Relaxed structures: In0.6875Al0.3125As/InAs0.4375P0.5625 on InP(001)

Each layer is strained to the substrate's lattice, and an alloy is one quasirandom cell.

A superlattice of the two layers (Al6As33In42P15), relaxed in r2SCAN:
96
Lattice="8.3226 0 0 0 8.3226 0 0 0 36.261" pbc="T T T"
Al 4.157 0.002 0.673
In 4.166 4.158 0.677
In 8.319 4.195 0.711
In 0.008 8.292 0.758
As 2.215 -0.001 2.191
As 6.111 0.01 2.171
As 2.092 4.164 2.244
As 6.232 4.153 2.242
In 2.122 2.077 3.796
In 6.201 2.071 3.795
In 2.136 6.248 3.796
In 6.194 6.254 3.755
As 8.321 2.072 5.316
As 8.305 6.256 5.271
As 4.163 2.183 5.439
As 4.188 6.142 5.412
Al 4.182 4.179 6.878
In 8.296 4.184 6.867
In 4.185 8.311 6.868
In 8.294 8.306 6.865
As 2.187 4.265 8.31
As 6.129 4.163 8.404
As 2.079 8.224 8.38
As 6.239 0.004 8.477
In 2.121 2.093 9.787
Al 6.205 2.088 9.793
Al 2.116 6.237 9.783
Al 6.209 6.238 9.788
As 0.002 6.219 11.07
As 8.224 2.103 11.163
As 4.162 6.337 11.197
As 4.266 1.988 11.294
In 4.176 4.187 12.72
In 8.308 4.186 12.712
Al 4.182 8.3 12.712
In 8.303 8.299 12.674
As 2.171 8.32 14.136
As 6.15 8.298 14.183
As 2.076 4.16 14.257
As 6.246 4.179 14.285
In 2.098 2.046 15.781
In 6.225 2.056 15.784
In 2.091 6.274 15.778
In 6.235 6.262 15.822
As 0 2.066 17.34
As 4.162 2.082 17.375
As 4.152 6.235 17.371
As 0.013 6.255 17.36
In 8.289 0.005 18.932
In 0.011 4.154 18.924
In 4.194 8.313 18.924
In 4.152 4.166 18.953
P 2.077 4.166 20.435
P 6.247 4.167 20.402
P 6.237 8.314 20.426
As 2.085 8.316 20.454
In 6.211 2.085 21.872
In 6.243 6.234 21.901
In 2.117 2.124 21.951
In 2.078 6.197 21.977
P 4.192 2.087 23.417
As 8.298 2.084 23.439
P 4.187 6.233 23.409
P 8.296 6.233 23.414
In 4.211 4.163 24.889
In 8.272 4.212 24.945
In 4.205 8.318 24.883
In 8.278 8.267 24.94
As 2.097 4.178 26.428
P 6.224 4.178 26.432
As 2.096 8.303 26.436
P 6.225 8.304 26.44
In 6.241 2.09 27.883
In 6.199 6.23 27.933
In 2.077 2.084 27.977
In 2.126 6.235 28.026
As 4.19 2.097 29.494
As 8.29 2.109 29.507
P 4.193 6.222 29.491
As 8.295 6.215 29.505
In 4.176 4.209 31.041
In 4.215 8.273 30.974
In 8.265 8.321 31.031
In 8.31 4.165 31.13
As 2.098 8.305 32.492
P 6.219 8.304 32.526
P 2.118 4.183 32.555
P 6.205 4.179 32.583
In 2.156 2.095 34.011
In 6.169 2.055 33.996
In 2.102 6.232 34.074
In 6.219 6.268 34.054
As 8.321 2.072 35.471
P 8.318 6.253 35.499
P 4.164 1.977 35.575
P 4.165 6.346 35.584
